Relaxed point defects in MgAl2B28 (P1)

Each is one defect in a periodic cell, named by the atoms that it adds and removes. Nearby atoms may have rearranged, and its site needn't be the most stable one. Unless it was free, the lattice is the bulk crystal's, which may come from another functional.

B in place of one Al atom (Al11B169Mg6, charge +1, atomic moments summing to 0.7 μB), loosely relaxed in r2SCAN:
186
Lattice="-4.791 3.2463 -10.1653 4.977 -3.421 -10.1658 -11.7068 -6.6665 0.0016" pbc="T T T"
B -1.647 -1.476 -19.697
B -3.076 -2.484 -19.374
B -5.918 -3.948 -18.458
B -7.37 -4.942 -18.131
B -5.591 -2.203 -18.049
B -1.213 -1.005 -18.05
B -3.828 -2.081 -17.786
B -11.892 -6.335 -17.476
Mg -9.181 -6.316 -17.51
B -8.746 -3.997 -17.181
B -4.673 -3.518 -17.223
B 0.351 -1.342 -17.189
B -1.991 0.399 -17.23
B -2.608 -1.228 -16.858
B -1.169 -2.273 -16.804
Al -6.825 -3.904 -16.437
B -11.134 -6.833 -15.878
B -12.586 -5.778 -15.916
B -5.432 -5.774 -15.917
B -4.952 -4.069 -15.58
B -6.929 -6.729 -15.53
B -9.054 -4.526 -15.488
B -7.196 -1.796 -15.496
B -0.027 -1.797 -15.488
B -2.382 -0.062 -15.535
B -1.85 -1.731 -15.248
B -9.925 -5.987 -14.947
B -8.179 -5.87 -14.668
B -10.624 -4.33 -14.68
B -3.478 -4.332 -14.686
B -0.783 -0.396 -14.707
B -3.631 0.797 -14.678
B -6.41 -3.065 -14.585
B 0.742 -3.065 -14.572
B -7.828 -4.123 -14.256
B -9.352 -3.163 -14.255
B -2.198 -3.167 -14.258
B -0.675 -4.129 -14.249
Al -12.633 -4.675 -13.661
Al -5.487 -4.671 -13.676
B -10.678 -5.598 -13.357
B -3.526 -5.599 -13.366
Al -7.041 -7.352 -13.28
B -9.174 -6.509 -13.344
Al -2.469 -0.676 -13.253
B -4.62 0.154 -13.35
B -4.975 -6.622 -13.02
B -3.209 -3.846 -12.962
B -0.418 0.045 -13.018
B -3.342 1.347 -12.956
B -7.891 -5.321 -12.948
B -10.365 -3.835 -12.95
B -6.002 -2.599 -12.946
B 1.153 -2.6 -12.936
B -8.596 -3.685 -12.683
B -1.441 -3.689 -12.683
B -9.459 -7.987 -12.388
B -4.907 -1.322 -12.392
B -9.464 -5.155 -12.133
B -2.316 -5.159 -12.141
B -11.598 -2.992 -12.095
B -4.433 -3.009 -12.116
B 2.721 -3.012 -12.11
B -6.758 -1.199 -12.139
B 0.4 -1.194 -12.139
B -4.92 1.495 -12.136
B -6.386 -5.663 -12.047
B -1.844 1.016 -12.039
B -7.357 -2.841 -11.756
B -0.199 -2.839 -11.758
B -13.116 -3.93 -11.666
B -5.944 -3.935 -11.68
B 1.207 -3.936 -11.672
B -10.157 -7.387 -10.869
B -5.612 -0.722 -10.873
B -8.738 -8.492 -10.783
B -3.023 -7.428 -10.83
B -4.185 -1.823 -10.783
B -11.361 -1.818 -10.75
B -9.745 -5.686 -10.51
B -2.562 -5.671 -10.486
B -5.191 0.969 -10.523
B -4.511 -8.318 -10.433
B -6.69 -6.168 -10.421
B -11.967 -3.462 -10.402
B -4.793 -3.46 -10.428
B 2.36 -3.471 -10.412
B -7.131 -1.659 -10.447
B 0.029 -1.654 -10.447
B -9.278 0.494 -10.41
B -2.119 0.502 -10.413
Mg -9.362 -3.39 -10.179
Mg -2.117 -3.323 -10.158
B -13.775 -3.351 -10.124
B -6.604 -3.356 -10.146
B 0.543 -3.353 -10.142
B -4.017 -6.298 -9.988
B -7.511 -7.62 -9.858
B -2.968 -0.944 -9.851
B -10.136 -0.949 -9.841
B -5.745 -7.471 -9.582
B -8.253 -5.956 -9.59
B -1.102 -5.971 -9.581
B -12.72 -2.059 -9.566
B -5.56 -2.043 -9.623
B 1.598 -2.045 -9.624
B -8.367 -0.816 -9.596
B -1.207 -0.807 -9.596
B -3.711 0.711 -9.589
B -11.166 -4.727 -9.54
B -3.973 -4.708 -9.514
B -5.443 -5.775 -9.176
B -12.602 -5.721 -9.202
B -14.123 -4.81 -9.212
B -6.943 -4.814 -9.233
B 0.195 -4.816 -9.225
Al -10.601 -6.574 -8.891
Al -6.029 0.112 -8.884
B -8.258 -7.181 -8.299
B -3.716 -0.512 -8.296
B -6.738 -8.132 -8.236
B -9.361 -1.459 -8.244
B -2.202 -1.459 -8.248
B -5.147 -1.574 -7.968
B 2.017 -1.571 -7.97
B -7.923 -5.432 -7.879
B -3.583 -4.263 -7.876
B -10.736 -4.236 -7.88
B -8.086 -0.299 -7.882
B -0.931 -0.298 -7.878
B -3.395 1.23 -7.87
B -5.448 -6.994 -7.839
B -13.348 -5.318 -7.614
B -6.166 -5.338 -7.608
Mg -7.019 -2.971 -7.276
Mg 0.15 -3.005 -7.26
B -9.711 -2.906 -7.31
B -2.561 -2.914 -7.321
B -4.36 -2.852 -7.067
B -11.519 -2.841 -7.06
B -7.034 -6.765 -7.047
B -9.165 -4.584 -7.03
B -2.031 -4.603 -7.039
B -6.602 -0.568 -6.963
B 0.558 -0.567 -6.968
B -2.493 -0.088 -7.043
B -3.544 -5.549 -6.653
B -12.132 -4.468 -6.694
B -4.965 -4.481 -6.694
B -10.687 -5.52 -6.647
Al -9.19 -7.215 -6.206
Al -4.639 -0.538 -6.211
B -3.249 -2.359 -5.759
B -8.954 -3.412 -5.714
B -1.8 -3.42 -5.726
B -7.309 -7.315 -5.411
B -4.749 -3.31 -5.37
B -2.76 -0.655 -5.414
B -9.549 -5.042 -5.329
B -6.882 -1.108 -5.321
B 0.279 -1.107 -5.328
B -11.375 -4.981 -5.089
B -4.213 -4.979 -5.089
B -7.748 -2.571 -4.778
B -0.585 -2.575 -4.789
B -10.307 -3.651 -4.543
B -3.146 -3.643 -4.55
B -6.003 -2.454 -4.505
B -1.29 -0.92 -4.521
B -8.778 -6.309 -4.408
B -10.2 -7.37 -4.086
B -11.724 -6.415 -4.096
Al -3.287 -1.248 -3.491
B -6.996 -3.089 -3.169
B -1.335 -2.189 -3.206
Al -4.816 -3.927 -3.104
B -2.782 -3.205 -2.86
B -8.374 -5.853 -2.767
B -5.71 -1.906 -2.784
B -1.028 -0.432 -2.798
B -10.973 -6.936 -2.522
B -7.299 -4.553 -2.215
B -9.133 -4.457 -1.995
B -4.212 -2.24 -1.876
B -9.74 -6.079 -1.589
Mg -0.033 -0.015 -0.029

One interstitial Mg atom (Al32B448Mg17, charge +2), relaxed in r2SCAN:
497
Lattice="11.9493 -3.2466 10.1645 9.0971 13.3336 -0.0018 -7.5868 10.0881 10.1657" pbc="T T T"
Al 3.363 3.579 1.296
Al 7.836 10.185 1.253
B -0.023 1.965 1.91
B 4.525 8.627 1.911
B 4.196 1.854 2.193
B 8.735 8.51 2.177
B 1.253 3.132 2.282
B 5.944 4.651 2.285
B 3.145 5.842 2.276
B 5.791 9.791 2.28
B 10.48 11.319 2.273
B 7.688 12.504 2.267
Mg 2.148 0.67 2.405
B 0.54 4.768 2.543
B 5.084 11.436 2.541
Mg 6.837 7.095 2.83
B 4.172 7.179 2.847
B 8.72 13.841 2.845
B -0.314 3.332 3.12
B 4.708 5.5 3.135
B 2.363 7.242 3.096
B 4.229 9.998 3.118
B 9.247 12.163 3.12
B 6.917 13.907 3.092
B 2.74 2.86 3.195
B 7.271 9.521 3.186
B 3.19 4.573 3.521
B 1.751 5.617 3.472
B 7.739 11.226 3.511
B 6.301 12.279 3.467
Al 6.63 16.233 3.95
Al 4.701 2.885 3.954
Al 2.084 9.55 3.953
Al 9.193 9.463 3.956
B 6.09 1.068 4.413
B 4.929 6.674 4.443
B 3.48 7.729 4.407
B 10.646 7.719 4.399
B 9.475 13.334 4.435
B 8.031 14.396 4.41
B -0.582 2.759 4.746
B 6.579 2.77 4.749
B 3.965 9.434 4.745
B 11.116 9.416 4.743
B 4.591 0.127 4.8
B 2.466 2.311 4.826
B -2.822 5.047 4.839
B 4.334 5.044 4.838
B 1.978 6.78 4.793
B 9.137 6.787 4.79
B -0.151 8.985 4.833
B 6.999 8.984 4.828
B 1.725 11.712 4.836
B 8.859 11.707 4.825
B 6.53 13.445 4.79
B 4.401 15.651 4.831
Mg 11.471 11.751 5.013
B 2.508 5.108 5.08
B 9.668 5.115 5.077
B 7.048 11.774 5.073
B 14.215 11.782 5.091
B -1.015 7.516 5.376
B 6.144 7.514 5.373
B 3.536 14.181 5.371
B 10.703 14.179 5.374
B 6.177 -0.217 5.63
B 3.351 0.977 5.649
B 0.887 2.499 5.636
B 8.052 2.508 5.641
B -3.58 6.446 5.619
B 3.576 6.444 5.619
B 10.735 6.446 5.62
B 0.728 7.641 5.65
B 7.889 7.642 5.645
B -1.72 9.174 5.64
B 5.433 9.173 5.639
B 12.597 9.155 5.648
B 0.969 13.113 5.615
B 8.114 13.108 5.619
B 5.281 14.306 5.646
B 2.83 15.84 5.637
B 5.105 3.78 5.757
B 2.496 10.449 5.753
B 9.638 10.432 5.753
B 7.047 17.114 5.753
B 3.691 2.715 6.073
B 2.164 3.661 6.06
B 9.322 3.676 6.069
B 1.077 9.386 6.073
B 8.222 9.386 6.078
B -0.449 10.343 6.067
B 6.704 10.343 6.064
B 13.859 10.329 6.068
B 5.628 16.05 6.071
B 4.102 17.008 6.065
Al 6.072 2.199 6.684
Al 3.432 8.845 6.672
Al 10.596 8.81 6.7
Al 7.982 15.516 6.678
B 9.513 0.329 6.979
B 8.012 1.241 6.958
B -0.261 6.998 6.978
B 6.9 6.998 6.975
B 14.055 6.992 6.979
B -1.767 7.903 6.957
B 5.39 7.903 6.955
B 12.546 7.892 6.963
B 4.289 13.664 6.973
B 11.458 13.656 6.979
B 2.782 14.569 6.954
B 9.937 14.563 6.959
Al 9.042 6.136 7.097
Al 1.889 6.18 7.08
Al -0.712 12.833 7.073
Al 6.419 12.832 7.101
Al 3.832 19.496 7.069
Al 13.697 12.846 7.212
B 6.58 0.235 7.306
B -3.216 6.884 7.302
B 3.944 6.885 7.298
B 11.099 6.871 7.303
B 8.491 13.542 7.29
B 1.335 13.551 7.297
B 3.636 1.508 7.368
B 10.789 1.52 7.371
B 1.153 2.978 7.364
B 8.314 2.991 7.369
B 5.511 4.246 7.394
B 12.672 4.239 7.391
B 1.016 8.19 7.371
B 8.178 8.185 7.37
B 15.331 8.184 7.37
B 12.854 9.642 7.374
B -1.459 9.657 7.367
B 5.7 9.656 7.365
B 2.903 10.909 7.39
B 10.054 10.896 7.403
B 17.216 10.907 7.39
B 5.567 14.855 7.368
B 3.092 16.322 7.364
B 7.452 17.576 7.391
B 2.921 3.142 7.638
B 10.079 3.154 7.639
B 0.307 9.823 7.636
B 7.462 9.822 7.64
B 14.618 9.821 7.64
B 4.857 16.487 7.634
B 9.218 -1.145 7.937
B -0.547 5.521 7.938
B 6.61 5.524 7.939
B 13.767 5.519 7.939
B 4.001 12.186 7.937
B 11.15 12.175 7.936
B 7.372 -1.02 8.19
B 9.214 1.673 8.195
B 7.081 3.834 8.222
B -2.402 5.647 8.186
B 4.754 5.65 8.186
B 11.917 5.64 8.187
B -0.56 8.341 8.191
B 6.599 8.34 8.193
B 13.756 8.334 8.198
B -2.689 10.498 8.22
B 4.47 10.496 8.218
B 11.627 10.485 8.225
B 2.148 12.315 8.183
B 9.296 12.31 8.188
B 3.991 15.004 8.189
B 11.146 15 8.196
B 1.862 17.164 8.217
B 9.021 17.161 8.217
B 5.14 1.216 8.303
B 12.287 1.186 8.285
B 9.667 7.845 8.294
B -4.644 7.852 8.289
B 2.515 7.856 8.29
B 16.826 7.852 8.282
B -0.093 14.519 8.286
B 7.067 14.518 8.287
B 4.153 4.004 8.571
B 11.314 4.002 8.57
B 1.546 10.673 8.568
B 8.697 10.666 8.574
B 15.858 10.674 8.57
B 6.094 17.337 8.569
B 5.569 2.919 8.662
B 12.726 2.907 8.656
B -4.2 9.572 8.655
B 2.956 9.576 8.657
B 10.113 9.567 8.661
B 17.268 9.574 8.654
B 0.348 16.24 8.653
B 7.506 16.242 8.658
B 0.685 19.455 9.447
B 9.931 -1.645 9.544
B 8.515 -0.54 9.456
B 0.172 5.02 9.544
B 7.328 5.024 9.546
B 14.485 5.021 9.544
B -1.254 6.124 9.452
B 5.903 6.127 9.455
B 13.061 6.123 9.454
B -2.438 11.69 9.543
B 4.72 11.686 9.543
B 11.882 11.685 9.538
B -3.869 12.796 9.459
B 3.296 12.791 9.45
B 10.451 12.792 9.45
B 2.11 18.354 9.542
B 8.944 1.15 9.805
B -0.828 7.819 9.802
B 6.331 7.818 9.803
B 13.487 7.814 9.804
B -3.434 14.486 9.795
B 3.724 14.481 9.801
B 10.884 14.479 9.802
B 1.112 21.149 9.802
B 12.019 0.673 9.906
B 6.722 3.38 9.922
B 13.878 3.377 9.917
B 4.385 5.19 9.88
B 11.544 5.186 9.879
B 2.245 7.341 9.913
B 9.403 7.339 9.917
B 16.561 7.34 9.907
B -3.043 10.043 9.918
B 4.11 10.042 9.918
B 11.272 10.038 9.921
B 18.418 10.041 9.918
B -5.384 11.855 9.875
B 1.778 11.857 9.877
B 8.936 11.852 9.877
B 16.095 11.856 9.88
B -0.359 14.006 9.908
B 6.799 14.005 9.91
B 13.96 14.009 9.916
B 1.503 16.707 9.915
B 8.661 16.709 9.917
B -0.833 18.521 9.875
B 6.325 18.523 9.879
B 4.186 20.68 9.912
Mg 9.316 3.436 10.136
Mg -0.441 10.101 10.11
Mg 4.095 16.75 10.102
Mg 2.159 3.436 10.15
B 4.899 3.497 10.189
B 12.057 3.491 10.185
Mg 6.69 10.096 10.157
Mg 13.881 10.079 10.181
B -4.866 10.161 10.174
B 2.289 10.161 10.185
B 9.448 10.158 10.186
B 16.601 10.16 10.184
B -0.321 16.825 10.182
B 6.838 16.826 10.185
B 11.164 -0.778 10.472
B 1.394 5.891 10.477
B 8.552 5.891 10.477
B 15.71 5.89 10.473
B -1.211 12.556 10.474
B 5.946 12.556 10.474
B 13.108 12.558 10.471
B 3.332 19.225 10.478
B 12.922 -0.636 10.726
B 10.426 0.885 10.731
B 5.953 4.807 10.705
B 13.111 4.802 10.703
B 3.153 6.035 10.732
B 10.312 6.032 10.731
B 17.469 6.033 10.726
B 0.652 7.556 10.735
B 7.812 7.557 10.733
B 14.969 7.553 10.73
B -3.807 11.477 10.697
B 3.345 11.47 10.701
B 10.505 11.471 10.699
B 17.66 11.469 10.704
B 0.546 12.699 10.731
B 7.706 12.699 10.729
B 14.866 12.701 10.731
B -1.952 14.222 10.729
B 5.204 14.22 10.73
B 12.365 14.221 10.73
B 0.734 18.132 10.695
B 7.892 18.136 10.701
B 5.093 19.371 10.734
B 2.587 20.888 10.726
B 7.509 2.129 10.797
B 14.664 2.129 10.792
B -2.262 8.795 10.806
B 4.893 8.791 10.797
B 12.054 8.79 10.796
B 19.213 8.79 10.794
B 2.289 15.458 10.796
B 9.446 15.458 10.793
B 13.247 1.111 11.119
B 11.725 2.028 11.106
B 3.467 7.785 11.124
B 10.627 7.783 11.123
B 17.78 7.785 11.118
B 1.947 8.701 11.109
B 9.109 8.699 11.108
B 16.263 8.699 11.104
B 0.861 14.45 11.122
B 8.02 14.449 11.119
B 15.18 14.453 11.122
B -0.658 15.365 11.105
B 6.5 15.363 11.104
B 13.659 15.368 11.107
B 5.414 21.121 11.125
B 3.886 22.033 11.107
Al 8.106 0.296 11.443
Al -1.646 6.953 11.437
Al 5.496 6.959 11.441
Al 12.649 6.952 11.439
Al 2.885 13.616 11.432
Al 10.047 13.63 11.447
B 10.414 -0.338 12.029
B 0.645 6.332 12.031
B 7.803 6.332 12.03
B 14.959 6.33 12.028
B -1.961 12.999 12.027
B 5.195 12.997 12.028
B 12.354 12.997 12.026
B 2.573 19.665 12.029
B 2.161 5.383 12.08
B 9.319 5.381 12.079
B -0.448 12.046 12.081
B 6.712 12.047 12.077
B 13.871 12.048 12.076
B 4.099 18.712 12.075
B 7.938 2.595 12.441
B 6.371 5.272 12.359
B 13.529 5.269 12.358
B 10.589 6.543 12.449
B 15.28 8.071 12.449
B -1.837 9.26 12.445
B 5.326 9.261 12.441
B 12.485 9.26 12.439
B 3.763 11.938 12.356
B 10.922 11.936 12.352
B 18.08 11.936 12.359
B 7.982 13.208 12.446
B 15.141 13.211 12.447
B 5.516 14.737 12.449
B 12.675 14.738 12.45
B 2.721 15.927 12.437
B 9.877 15.927 12.439
B 8.307 18.603 12.358
B 5.372 19.874 12.447
B 10.737 1.402 12.45
B 3.43 6.545 12.451
B 0.961 8.073 12.456
B 8.124 8.073 12.452
B 0.823 13.21 12.45
B 2.717 8.19 12.711
B 9.878 8.188 12.709
B 0.111 14.855 12.708
B 7.27 14.851 12.706
B 14.428 14.854 12.708
B 4.648 21.526 12.71
Mg 4.5 3.865 13.027
B 8.965 3.933 13.013
Mg 11.648 3.871 13.022
Mg 1.899 10.532 13.016
Mg 9.045 10.524 13.043
Mg 16.184 10.536 13.018
B -0.814 10.599 13.019
B 6.355 10.599 13.012
B 13.513 10.598 13.01
Mg 6.455 17.172 13.006
B 3.749 17.264 13.007
B 10.903 17.267 13.011
B 9.501 2.253 13.3
B 7.156 3.996 13.261
B 1.864 6.753 13.286
B 9.024 6.752 13.284
B -0.277 8.918 13.309
B 6.889 8.92 13.301
B 14.047 8.919 13.298
B -2.621 10.67 13.267
B 4.547 10.662 13.261
B 11.706 10.662 13.257
B -0.744 13.419 13.285
B 6.416 13.417 13.282
B 13.574 13.417 13.282
B 4.282 15.586 13.299
B 11.439 15.587 13.298
B 1.937 17.326 13.252
B 9.095 17.328 13.26
B 3.795 20.075 13.265
B 4.917 6.276 13.36
B 12.075 6.275 13.359
B 2.309 12.945 13.36
B 9.467 12.941 13.357
B 16.626 12.94 13.357
B 6.85 19.612 13.363
B 6.543 2.371 13.637
B -3.225 9.048 13.648
B 3.932 9.038 13.637
B 11.092 9.037 13.634
B 1.324 15.706 13.635
B 8.482 15.703 13.634
B 7.983 1.325 13.685
B -1.786 7.987 13.693
B 5.372 7.991 13.686
B 12.531 7.99 13.683
B 2.765 14.658 13.685
B 9.922 14.657 13.684
Al 6.879 6.305 14.116
Al 4.271 12.96 14.118
Al 11.427 12.965 14.118
Al 8.825 19.628 14.112
B 9.722 3.429 14.608
B 8.272 4.484 14.573
B -0.053 10.094 14.619
B 7.111 10.095 14.608
B 14.271 10.094 14.605
B 5.663 11.152 14.573
B 12.822 11.151 14.569
B 4.506 16.757 14.607
B 11.659 16.762 14.605
B 10.209 17.817 14.572
B 1.599 6.19 14.915
B 8.759 6.19 14.912
B 6.15 12.858 14.911
B 13.309 12.856 14.91
B 6.771 3.536 14.957
B 4.64 5.738 14.997
B -0.64 8.463 15.012
B 6.516 8.466 15.004
B 4.161 10.205 14.957
B 11.32 10.203 14.954
B 2.032 12.406 14.997
B 9.191 12.405 14.997
B 3.908 15.132 15.004
B 11.065 15.132 15.001
B 8.707 16.869 14.956
B 6.578 19.059 14.995
B 4.69 8.534 15.242
B 11.85 8.533 15.239
B 9.239 15.199 15.24
B 16.399 15.199 15.24
B 1.167 10.936 15.542
B 8.325 10.936 15.539
B 5.714 17.593 15.541
B 12.872 17.602 15.538
B 5.519 4.393 15.814
B 3.071 5.927 15.806
B 5.76 9.867 15.783
B 2.911 11.062 15.815
B 10.069 11.06 15.812
B 7.621 12.595 15.804
B 10.306 16.533 15.781
B 7.455 17.725 15.815
B 7.285 7.201 15.92
B 4.677 13.868 15.918
B 11.836 13.868 15.916
B 9.216 20.53 15.921
B 5.869 6.136 16.238
B 4.343 7.095 16.231
B 3.26 12.806 16.239
B 10.418 12.804 16.237
B 8.893 13.762 16.231
B 7.802 19.47 16.236
Al 8.231 5.595 16.833
Al 5.627 12.267 16.838
Al 12.778 12.263 16.833
Al 10.177 18.929 16.838
B 9.081 10.415 17.141
B 7.575 11.323 17.12
B 13.628 17.08 17.138
B 12.121 17.986 17.119
Al 4.082 9.592 17.235
Al 8.63 16.237 17.247
B 5.809 4.936 17.536
B 3.332 6.407 17.531
B 6.127 10.306 17.465
B 10.359 11.605 17.533
B 7.884 13.076 17.53
B 10.672 16.97 17.463
B 7.693 7.661 17.557
B 12.243 14.327 17.553
B 5.1 6.571 17.796
B 9.649 13.241 17.799
B 8.787 8.944 18.106
B 13.339 15.606 18.099
B 6.937 9.069 18.348
B 11.486 15.732 18.346
B 8.784 11.759 18.353
B 6.653 13.918 18.384
B 13.33 18.419 18.351
B 11.196 20.585 18.384
B 6.336 7.424 18.732
B 10.885 14.09 18.732
Mg 4.266 6.868 20.167
Mg 8.882 13.525 20.276
